Relaxed structures from a DFT study of these cases:
- H2 adsorbed on a full inhibitor layer of butylphosphonic acid (bound by BuPO3H2 → PC4H10O3* + ½ H2; 5.7 per nm²) on bare Ru(0001)
- the reaction C4H10O3P* + H2 → BuPO3H2 + H* at a full inhibitor layer of butylphosphonic acid (bound by BuPO3H2 → PC4H10O3* + ½ H2; 5.7 per nm²) on bare Ru(0001)

They can include metastable forms and reference structures, such as a clean host or a free molecule. Learned potentials proposed many of the starting structures, and made any amorphous part.

A slab (C36H90O27P9Ru100), relaxed in r2SCAN+rVV10 with the first 50 atoms held:
262
Lattice="13.485 0 0 -6.7425 11.6784 0 0 0 32.5" pbc="T T F"
Ru 0 1.557 6
Ru 2.697 1.557 6
Ru 5.394 1.557 6
Ru 8.091 1.557 6
Ru 10.788 1.557 6
Ru -1.349 3.893 6
Ru 1.348 3.893 6
Ru 4.045 3.893 6
Ru 6.742 3.893 6
Ru 9.439 3.893 6
Ru -2.697 6.229 6
Ru 0 6.229 6
Ru 2.697 6.229 6
Ru 5.394 6.229 6
Ru 8.091 6.229 6
Ru -4.046 8.564 6
Ru -1.349 8.564 6
Ru 1.348 8.564 6
Ru 4.045 8.564 6
Ru 6.742 8.564 6
Ru -5.394 10.9 6
Ru -2.697 10.9 6
Ru 0 10.9 6
Ru 2.697 10.9 6
Ru 5.394 10.9 6
Ru 1.348 0.779 8.126
Ru 4.045 0.779 8.126
Ru 6.742 0.779 8.126
Ru 9.439 0.779 8.126
Ru 12.136 0.779 8.126
Ru 0 3.114 8.126
Ru 2.697 3.114 8.126
Ru 5.394 3.114 8.126
Ru 8.091 3.114 8.126
Ru 10.788 3.114 8.126
Ru -1.349 5.45 8.126
Ru 1.348 5.45 8.126
Ru 4.045 5.45 8.126
Ru 6.742 5.45 8.126
Ru 9.439 5.45 8.126
Ru -2.697 7.786 8.126
Ru 0 7.786 8.126
Ru 2.697 7.786 8.126
Ru 5.394 7.786 8.126
Ru 8.091 7.786 8.126
Ru -4.046 10.121 8.126
Ru -1.349 10.121 8.126
Ru 1.348 10.121 8.126
Ru 4.045 10.121 8.126
Ru 6.742 10.121 8.126
Ru 2.699 1.554 10.25
Ru 5.395 1.555 10.241
Ru 10.787 1.554 10.24
Ru 4.041 3.9 10.247
Ru -1.343 8.564 10.249
Ru 0.006 1.561 10.254
Ru 8.092 1.563 10.251
Ru -1.349 3.887 10.265
Ru 1.343 3.901 10.258
Ru 6.751 3.894 10.258
Ru 9.426 3.892 10.269
Ru -2.703 6.218 10.257
Ru 0.001 6.222 10.262
Ru 2.689 6.235 10.268
Ru 5.396 6.233 10.253
Ru 8.091 6.235 10.262
Ru -4.053 8.567 10.258
Ru 1.354 8.561 10.268
Ru 4.046 8.565 10.265
Ru 6.743 8.571 10.267
Ru -5.392 10.897 10.269
Ru -2.689 10.893 10.26
Ru 0.007 10.888 10.253
Ru 2.706 10.885 10.263
Ru 5.398 10.894 10.265
Ru 1.363 0.791 12.288
Ru 4.058 0.78 12.274
Ru 6.737 0.751 12.256
Ru 9.428 0.756 12.265
Ru 12.13 0.801 12.259
Ru 0.002 3.108 12.309
Ru 2.69 3.108 12.263
Ru 5.383 3.114 12.259
Ru 8.07 3.094 12.329
Ru 10.769 3.096 12.282
Ru -1.36 5.441 12.299
Ru 6.74 5.446 12.288
Ru 1.35 5.461 12.311
Ru 4.048 5.472 12.29
Ru 9.425 5.454 12.303
Ru -2.695 7.773 12.257
Ru 0.001 7.763 12.278
Ru 2.718 7.807 12.322
Ru 5.399 7.787 12.262
Ru 8.074 7.801 12.312
Ru -4.03 10.13 12.299
Ru -1.315 10.109 12.301
Ru 1.366 10.106 12.292
Ru 4.071 10.1 12.332
Ru 6.759 10.139 12.33
O 9.226 0.619 14.315
O 12.057 0.832 14.29
O -0.158 7.624 14.348
O 6.761 0.642 14.449
O 4.149 0.777 14.406
O 2.648 3.116 14.373
O 10.666 3.093 14.354
O 6.649 5.267 14.392
O 9.453 5.4 14.429
O -2.627 7.886 14.42
O 8.14 7.957 14.424
O -3.863 10.178 14.449
H 4.159 3.016 14.547
O 0.105 3.226 14.486
O 5.156 3.227 14.455
O 1.393 5.359 14.458
O 4.118 5.515 14.519
O -1.195 9.983 14.456
O 4.337 10.095 14.495
O 7.958 2.869 14.551
O 3.027 7.776 14.589
H -3.363 8.534 14.579
O 6.772 10.478 14.582
H 5.83 0.868 14.71
H -0.852 4.44 14.69
O -1.542 5.194 14.712
H 3.445 6.864 14.724
H -5.774 11.511 14.819
O 1.689 0.598 14.94
P 8.098 1.415 14.931
P 1.431 3.89 14.904
P -1.207 8.547 14.912
P 5.389 11.13 14.905
P 10.526 4.472 14.956
P 5.356 4.748 14.956
P -3.65 11.561 15.043
H 5.434 8.611 15.077
O 1.448 9.56 15.511
H 1.251 6.487 15.642
O 5.831 7.854 15.575
H 7.968 5.787 15.658
P 7.404 7.798 15.702
P 2.243 8.37 15.856
H 12.188 1.886 16.395
O 7.729 6.416 16.384
O 1.507 7.081 16.409
C 8.289 1.067 16.683
C 1.607 3.819 16.688
H 9.174 3.828 16.669
C 10.208 4.191 16.706
C 5.418 4.484 16.736
C -1.473 8.285 16.672
H -5.733 9.928 16.709
H -2.034 11.272 16.683
C 5.238 11.463 16.683
H 1.464 11.65 16.711
H -1.386 7.197 16.762
H -2.541 8.496 16.792
C -3.121 11.374 16.761
H 9.341 1.302 16.879
H 1.741 2.758 16.91
H 4.846 3.563 16.895
H 6.46 4.231 16.945
H 2.559 4.314 16.908
H 3.99 9.528 16.865
H 4.157 11.448 16.862
H 10.813 3.331 17.003
C 7.921 8.896 17.016
C 12.518 1.145 17.127
H 0.128 1.157 17.075
H -4.483 8.738 17.075
H -3.491 10.416 17.123
C 3.375 8.705 17.205
H 0.332 5.446 17.338
H -3.543 6.248 17.331
H 5.668 10.644 17.267
H 3.612 1.753 17.444
H -0.425 3.863 17.389
H 4.032 7.853 17.361
H 6.354 1.601 17.514
H 3.892 5.821 17.46
C 0.511 4.396 17.575
H 5.526 6.452 17.596
H -0.588 10.028 17.622
C 7.42 1.723 17.743
C 10.321 5.308 17.738
C 4.926 5.549 17.701
C 3.258 0.771 17.777
H 7.608 2.8 17.764
C -0.711 8.955 17.799
H 2.168 0.847 17.86
H 0.285 8.529 17.852
H -2.114 5.469 17.998
H 1.877 9.815 18.303
C 7.299 8.594 18.379
H 6.226 8.817 18.356
C 12.051 1.512 18.537
C 2.66 9.079 18.505
H 10.971 1.334 18.61
H 7.389 7.526 18.601
H -1.298 2.584 18.701
H 8.467 4.854 18.694
H 2.16 8.194 18.916
C 0.915 4.275 19.042
C 9.521 4.945 18.987
H -2.449 9.122 19.046
C 3.852 0.445 19.145
H 4.944 0.454 19.066
C 7.725 1.144 19.123
C 4.999 5.049 19.138
C -1.442 8.698 19.113
H 7.374 0.107 19.156
H 4.383 4.148 19.229
H 1.897 4.75 19.166
H -1.589 7.618 19.22
H -5.55 10.462 19.234
H 3.996 10.611 19.159
H 8.813 1.091 19.25
H 1.061 3.217 19.289
H 9.827 3.95 19.336
H 6.027 4.735 19.356
H -3.159 11.097 19.41
H -4.445 9.134 19.499
C 7.977 9.397 19.483
C 3.614 9.659 19.54
H 5.911 11.36 19.55
C 12.768 0.761 19.649
H 0.353 0.98 19.627
H 4.479 8.998 19.645
H -0.185 5.974 19.81
H 9.375 6.955 19.777
H -1.06 4.446 19.932
H 3.544 6.45 19.932
H 3.586 2.425 20.008
C -0.071 4.905 20.013
H 6.051 2.097 20.132
C 9.647 5.954 20.118
H 5.222 6.952 20.144
C 4.553 6.089 20.154
C 3.395 1.378 20.256
C 7.125 1.95 20.266
H 7.585 2.939 20.323
C -0.736 9.241 20.344
H -0.61 10.325 20.284
H 2.322 1.278 20.434
H -2.815 6.005 20.496
H 0.257 8.799 20.452
H 12.391 1.043 20.636
H 2.115 10.546 20.834
C 7.381 9.155 20.861
H 6.326 9.437 20.894
C 2.975 9.876 20.903
H 0.261 4.797 21.048
H 8.995 5.697 20.956
H 7.45 8.1 21.136
H 3.907 1.159 21.195
H 7.277 1.456 21.229
H 4.547 5.684 21.168
H 2.624 8.931 21.327
H -1.299 9.023 21.255
H -5.583 9.734 21.626
H 3.683 10.315 21.61

A slab (C32H81O24P8Ru100), relaxed in r2SCAN+rVV10 with the first 50 atoms held:
245
Lattice="13.485 0 0 -6.7425 11.6784 0 0 0 32.5" pbc="T T F"
Ru 0 1.557 6
Ru 2.697 1.557 6
Ru 5.394 1.557 6
Ru 8.091 1.557 6
Ru 10.788 1.557 6
Ru -1.349 3.893 6
Ru 1.348 3.893 6
Ru 4.045 3.893 6
Ru 6.742 3.893 6
Ru 9.439 3.893 6
Ru -2.697 6.229 6
Ru 0 6.229 6
Ru 2.697 6.229 6
Ru 5.394 6.229 6
Ru 8.091 6.229 6
Ru -4.046 8.564 6
Ru -1.349 8.564 6
Ru 1.348 8.564 6
Ru 4.045 8.564 6
Ru 6.742 8.564 6
Ru -5.394 10.9 6
Ru -2.697 10.9 6
Ru 0 10.9 6
Ru 2.697 10.9 6
Ru 5.394 10.9 6
Ru 1.348 0.779 8.126
Ru 4.045 0.779 8.126
Ru 6.742 0.779 8.126
Ru 9.439 0.779 8.126
Ru 12.136 0.779 8.126
Ru 0 3.114 8.126
Ru 2.697 3.114 8.126
Ru 5.394 3.114 8.126
Ru 8.091 3.114 8.126
Ru 10.788 3.114 8.126
Ru -1.349 5.45 8.126
Ru 1.348 5.45 8.126
Ru 4.045 5.45 8.126
Ru 6.742 5.45 8.126
Ru 9.439 5.45 8.126
Ru -2.697 7.786 8.126
Ru 0 7.786 8.126
Ru 2.697 7.786 8.126
Ru 5.394 7.786 8.126
Ru 8.091 7.786 8.126
Ru -4.046 10.121 8.126
Ru -1.349 10.121 8.126
Ru 1.348 10.121 8.126
Ru 4.045 10.121 8.126
Ru 6.742 10.121 8.126
Ru 5.392 1.559 10.233
Ru 4.045 3.887 10.231
Ru 6.748 3.893 10.243
Ru 2.692 6.237 10.242
Ru 0.006 10.887 10.249
Ru 10.783 1.55 10.257
Ru 0.004 1.565 10.27
Ru 2.696 1.554 10.256
Ru 8.098 1.561 10.252
Ru -1.342 3.885 10.276
Ru 1.349 3.892 10.259
Ru 9.435 3.893 10.265
Ru -2.697 6.223 10.264
Ru -0.003 6.23 10.259
Ru 5.398 6.233 10.253
Ru 8.096 6.231 10.252
Ru -4.05 8.557 10.258
Ru -1.347 8.561 10.26
Ru 1.348 8.561 10.274
Ru 4.041 8.567 10.254
Ru 6.745 8.57 10.256
Ru -5.399 10.903 10.264
Ru -2.691 10.898 10.257
Ru 2.698 10.896 10.267
Ru 5.395 10.899 10.266
Ru 1.363 0.786 12.313
Ru 4.062 0.796 12.294
Ru 6.725 0.767 12.25
Ru 9.412 0.767 12.311
Ru 12.127 0.794 12.282
Ru 0.031 3.119 12.338
Ru 2.738 3.123 12.272
Ru 5.395 3.146 12.251
Ru 8.057 3.125 12.302
Ru 10.779 3.094 12.287
Ru -1.344 5.442 12.306
Ru 4.089 5.445 12.27
Ru 6.717 5.444 12.286
Ru 9.428 5.449 12.303
Ru 1.373 5.471 12.27
Ru -2.706 7.777 12.286
Ru -0.008 7.769 12.309
Ru 2.719 7.801 12.319
Ru 5.387 7.761 12.276
Ru 8.065 7.778 12.318
Ru -4.042 10.124 12.277
Ru -1.323 10.123 12.286
Ru 1.36 10.112 12.294
Ru 4.051 10.1 12.309
Ru 6.74 10.112 12.31
H 5.372 6.216 13.394
O 12.022 0.779 14.332
O 2.847 3.258 14.344
O 6.673 0.753 14.408
O 9.142 0.751 14.434
O 7.865 3.001 14.423
O 10.719 3.081 14.368
O 1.587 5.477 14.369
O 8.027 7.856 14.445
O -1.215 10.079 14.407
O 4.201 10.075 14.415
O -3.969 10.199 14.378
O 1.532 0.666 14.487
O 4.086 0.754 14.464
O 9.554 5.386 14.451
O -0.233 7.71 14.45
O -2.692 7.996 14.508
O 0.283 3.386 14.615
O -1.437 5.194 14.635
H 2.427 6.619 14.618
H -3.413 8.691 14.604
H -6.153 11.179 14.649
H 5.72 0.829 14.706
H -0.681 4.453 14.686
O 2.855 7.565 14.666
O 6.654 10.404 14.659
H 5.227 7.199 14.834
P 7.971 1.567 14.92
P 1.663 4.02 14.914
P 5.209 11.073 14.932
P -3.894 11.648 14.906
P 10.661 4.466 14.954
P -1.287 8.68 14.952
H 8.28 5.494 15.267
P 7.264 7.333 15.616
O 5.708 7.547 15.616
O 1.679 9.667 15.618
O 7.5 5.805 15.846
H 0.566 7.071 15.771
P 2.231 8.339 15.93
H 12.304 1.699 16.5
O 1.203 7.26 16.507
H 5.778 2.367 16.643
C 7.796 1.582 16.706
H 7.015 3.587 16.714
C 2.043 4.21 16.664
C 10.477 4.274 16.728
H 2.676 5.103 16.688
C 4.976 11.323 16.701
C -3.937 11.397 16.688
H 9.486 3.821 16.844
C -1.44 8.687 16.753
H -4.86 10.828 16.843
H 3.886 11.4 16.804
H 2.688 3.376 16.937
H -2.519 8.689 16.947
H 7.293 9.236 16.946
H -3.121 10.709 16.914
H 7.549 0.562 17.019
H 11.207 3.523 17.04
H 4.311 8.799 17.003
H 8.772 1.823 17.139
C 6.738 2.611 17.119
H -1.082 7.716 17.098
C 7.699 8.232 17.101
H -4.697 8.333 17.122
C 12.406 0.901 17.241
H -3.541 6.313 17.189
H 5.288 10.43 17.248
H -0.002 0.716 17.336
H 0.133 5.032 17.259
C 3.403 8.277 17.286
H 0.29 9.851 17.297
H -1.192 10.766 17.305
H 1.999 1.564 17.427
H 3.676 7.225 17.423
H 3.754 1.471 17.527
C -2.904 5.52 17.594
H -1.879 5.9 17.563
C -0.765 9.789 17.564
C 2.832 0.891 17.651
C 0.905 4.367 17.66
H 0.425 3.395 17.822
H 6.115 7.391 18.307
C 7.181 7.627 18.403
H 10.77 1.54 18.48
H 4.632 3.765 18.484
H 2.679 9.93 18.466
C 11.845 1.349 18.59
C 6.535 2.734 18.623
H 6.021 4.837 18.59
H 7.688 6.674 18.588
C 2.787 8.843 18.565
H 1.777 8.445 18.703
H 1.814 5.936 18.782
H -1.19 2.31 18.86
H 6.132 1.799 19.026
C 5.607 3.896 18.961
C 1.423 4.932 18.978
C 10.194 5.231 19.04
C 2.711 0.397 19.089
H 7.507 2.88 19.11
H 9.159 4.87 19.065
C -0.93 9.516 19.055
H -4.911 11.423 19.158
H 2.272 4.331 19.319
H -0.448 8.558 19.287
H -1.994 9.376 19.29
H -3.17 11.439 19.321
H 10.812 4.409 19.418
H 6.775 9.464 19.436
H 4.842 11.08 19.519
H -3.766 7.271 19.587
C 7.385 8.566 19.586
H -5.061 8.918 19.6
C 12.069 0.358 19.724
H -0.482 5.605 19.738
H 4.631 8.902 19.664
H 0.696 10.805 19.68
C 3.617 8.513 19.798
H -0.897 11.548 19.8
H 13.136 0.168 19.869
H 1.705 2.119 19.929
C -3.144 6.447 19.941
H 3.718 7.423 19.874
C -0.349 10.613 19.933
H 5.446 3.993 20.037
H -2.115 6.81 19.956
C 2.598 1.515 20.112
H 3.463 2.181 20.067
C 0.362 4.996 20.064
H -0.025 4.001 20.302
H 11.668 0.733 20.667
H 6.01 7.559 20.928
C 7.042 7.915 20.919
H 0.751 5.43 20.987
H -3.433 6.227 20.97
H 2.927 10.155 21.034
H -0.395 10.35 20.992
H 2.532 1.122 21.129
H 7.688 7.054 21.105
C 3.014 9.067 21.08
H 2.01 8.665 21.241
H 7.164 8.612 21.75
H 3.621 8.817 21.952

A slab (C32H81O24P8Ru100), relaxed in r2SCAN+rVV10 with the first 50 atoms held:
245
Lattice="13.485 0 0 -6.7425 11.6784 0 0 0 32.5" pbc="T T F"
Ru 0 1.557 6
Ru 2.697 1.557 6
Ru 5.394 1.557 6
Ru 8.091 1.557 6
Ru 10.788 1.557 6
Ru -1.348 3.893 6
Ru 1.348 3.893 6
Ru 4.045 3.893 6
Ru 6.742 3.893 6
Ru 9.44 3.893 6
Ru -2.697 6.228 6
Ru 0 6.228 6
Ru 2.697 6.228 6
Ru 5.394 6.228 6
Ru 8.091 6.228 6
Ru -4.045 8.564 6
Ru -1.348 8.564 6
Ru 1.348 8.564 6
Ru 4.045 8.564 6
Ru 6.742 8.564 6
Ru -5.394 10.9 6
Ru -2.697 10.9 6
Ru 0 10.9 6
Ru 2.697 10.9 6
Ru 5.394 10.9 6
Ru 1.348 0.779 8.126
Ru 4.045 0.779 8.126
Ru 6.742 0.779 8.126
Ru 9.44 0.779 8.126
Ru 12.136 0.779 8.126
Ru 0 3.114 8.126
Ru 2.697 3.114 8.126
Ru 5.394 3.114 8.126
Ru 8.091 3.114 8.126
Ru 10.788 3.114 8.126
Ru -1.348 5.45 8.126
Ru 1.348 5.45 8.126
Ru 4.045 5.45 8.126
Ru 6.742 5.45 8.126
Ru 9.44 5.45 8.126
Ru -2.697 7.786 8.126
Ru 0 7.786 8.126
Ru 2.697 7.786 8.126
Ru 5.394 7.786 8.126
Ru 8.091 7.786 8.126
Ru -4.045 10.121 8.126
Ru -1.348 10.121 8.126
Ru 1.348 10.121 8.126
Ru 4.045 10.121 8.126
Ru 6.742 10.121 8.126
Ru 5.393 1.554 10.23
Ru 4.045 3.891 10.241
Ru 6.749 3.892 10.249
Ru 2.689 6.242 10.242
Ru 8.096 6.233 10.239
Ru -4.046 8.562 10.248
Ru 0.009 10.888 10.247
Ru 10.783 1.55 10.259
Ru 0.001 1.565 10.273
Ru 2.696 1.555 10.258
Ru 8.099 1.558 10.253
Ru -1.344 3.886 10.277
Ru 1.346 3.889 10.261
Ru 9.435 3.892 10.264
Ru -2.698 6.224 10.261
Ru -0.005 6.229 10.261
Ru 5.395 6.231 10.254
Ru -1.344 8.562 10.258
Ru 1.352 8.56 10.276
Ru 4.045 8.562 10.273
Ru 6.739 8.57 10.265
Ru -5.398 10.903 10.263
Ru -2.688 10.902 10.253
Ru 2.703 10.892 10.273
Ru 5.395 10.899 10.27
Ru 1.362 0.787 12.311
Ru 4.063 0.802 12.293
Ru 6.726 0.766 12.25
Ru 9.414 0.762 12.312
Ru 12.12 0.789 12.287
Ru 0.02 3.121 12.341
Ru 2.724 3.12 12.28
Ru 5.393 3.142 12.261
Ru 8.062 3.115 12.303
Ru 10.772 3.098 12.291
Ru -1.356 5.443 12.307
Ru 4.078 5.444 12.26
Ru 6.723 5.439 12.271
Ru 1.365 5.466 12.271
Ru 9.419 5.451 12.299
Ru -2.703 7.78 12.276
Ru -0.006 7.771 12.308
Ru 2.716 7.794 12.327
Ru 5.401 7.75 12.3
Ru 8.081 7.789 12.283
Ru -4.034 10.131 12.271
Ru -1.321 10.126 12.285
Ru 1.361 10.112 12.291
Ru 4.057 10.094 12.32
Ru 6.751 10.128 12.304
H 5.381 4.685 13.392
O 11.946 0.765 14.346
O 6.669 0.747 14.412
O 9.136 0.73 14.438
O 7.869 2.989 14.43
O 10.673 3.101 14.375
O 2.787 3.239 14.353
O 1.547 5.467 14.375
O 8.105 7.954 14.373
O -1.219 10.079 14.411
O -3.95 10.216 14.369
O 1.54 0.68 14.497
O 4.091 0.775 14.478
O 9.468 5.401 14.459
O -0.23 7.719 14.461
O -2.689 7.978 14.498
O 4.335 9.953 14.501
O 0.223 3.389 14.612
H 2.367 6.598 14.598
O 2.776 7.562 14.627
H -3.433 8.636 14.605
H 5.714 0.839 14.703
H -0.764 4.477 14.701
O -1.509 5.216 14.658
H -6.112 11.292 14.703
O 5.573 7.675 14.803
H 5.15 8.602 14.779
O 6.697 10.484 14.781
P 7.97 1.555 14.921
P 1.607 4.007 14.917
P -3.881 11.655 14.909
P 10.58 4.486 14.958
P -1.298 8.68 14.951
P 5.235 11.09 14.994
H 7.996 5.537 15.091
P 7.053 7.438 15.3
O 7.131 5.889 15.486
O 1.743 9.675 15.696
H 0.545 7.079 15.782
P 2.234 8.31 15.931
O 1.186 7.256 16.519
H 12.257 1.735 16.594
C 7.807 1.568 16.709
H 5.783 2.339 16.675
H 7.009 3.57 16.739
C 1.979 4.185 16.671
C 10.384 4.293 16.732
H 2.607 5.082 16.707
C -3.945 11.377 16.689
C 4.892 11.369 16.736
H 9.385 3.858 16.845
C -1.463 8.685 16.751
H -4.866 10.796 16.82
H 3.802 11.497 16.757
H 2.63 3.351 16.935
C 7.319 8.219 16.899
H 8.389 8.46 16.893
H -2.543 8.698 16.944
H 6.804 9.183 16.881
H -3.124 10.693 16.91
H 7.568 0.547 17.023
H 4.369 8.673 16.978
H 8.786 1.813 17.133
C 6.747 2.586 17.141
H 11.102 3.532 17.052
H -1.118 7.708 17.094
H -3.622 6.337 17.198
C 3.449 8.159 17.249
C 12.346 0.914 17.311
H 0.073 5 17.294
H 3.687 7.094 17.349
H 0.281 9.842 17.267
H 5.115 10.47 17.315
H -1.202 10.755 17.332
H -0.065 0.706 17.398
H 1.968 1.521 17.463
H -1.951 5.92 17.526
H 3.723 1.443 17.565
C -2.975 5.542 17.59
C -0.767 9.775 17.562
C 2.806 0.851 17.675
C 0.844 4.321 17.674
H 0.36 3.348 17.814
H 5.929 7.113 18.141
H 7.571 6.508 18.177
C 6.977 7.427 18.154
C 2.852 8.709 18.548
H 2.79 9.801 18.479
H 10.723 1.533 18.579
C 6.566 2.686 18.65
H 4.619 3.638 18.564
C 11.796 1.323 18.676
H 5.963 4.765 18.672
H 1.822 8.353 18.651
H 1.726 5.874 18.842
H 6.211 1.728 19.044
H -1.222 2.267 18.979
C 5.597 3.799 19.027
C 1.374 4.849 19.004
C 10.172 5.261 19.05
C 2.688 0.329 19.104
H 7.541 2.865 19.121
H 9.128 4.932 19.122
C -0.885 9.48 19.053
H -4.925 11.342 19.16
H 2.253 4.264 19.296
H -0.393 8.519 19.254
H -1.94 9.334 19.321
H -3.184 11.379 19.327
H 10.779 4.417 19.398
C 7.25 8.251 19.408
H 8.277 8.632 19.37
H 6.614 9.143 19.399
H 4.756 11.027 19.542
H -3.693 7.314 19.62
H 0.753 10.776 19.634
H 4.651 8.688 19.722
C 12.014 0.285 19.769
H -0.542 5.394 19.842
H 3.714 7.211 19.818
C 3.63 8.305 19.791
H -0.843 11.495 19.843
H 13.078 0.06 19.885
C -3.081 6.47 19.943
H -2.041 6.798 19.899
C -0.278 10.564 19.929
H 1.666 2.035 19.957
C 2.557 1.43 20.144
H 3.421 2.1 20.12
H 5.451 3.868 20.107
C 0.345 4.825 20.122
H 0.022 3.804 20.344
H 11.642 0.636 20.734
H 7.686 6.584 20.717
C 7.033 7.459 20.689
H 6.004 7.101 20.758
H 0.74 5.255 21.045
H -3.322 6.261 20.986
H -0.273 10.277 20.983
C 2.978 8.804 21.072
H 2.908 9.895 21.077
H 2.478 1.023 21.154
H 1.964 8.409 21.171
H 7.24 8.061 21.575
H 3.545 8.502 21.956
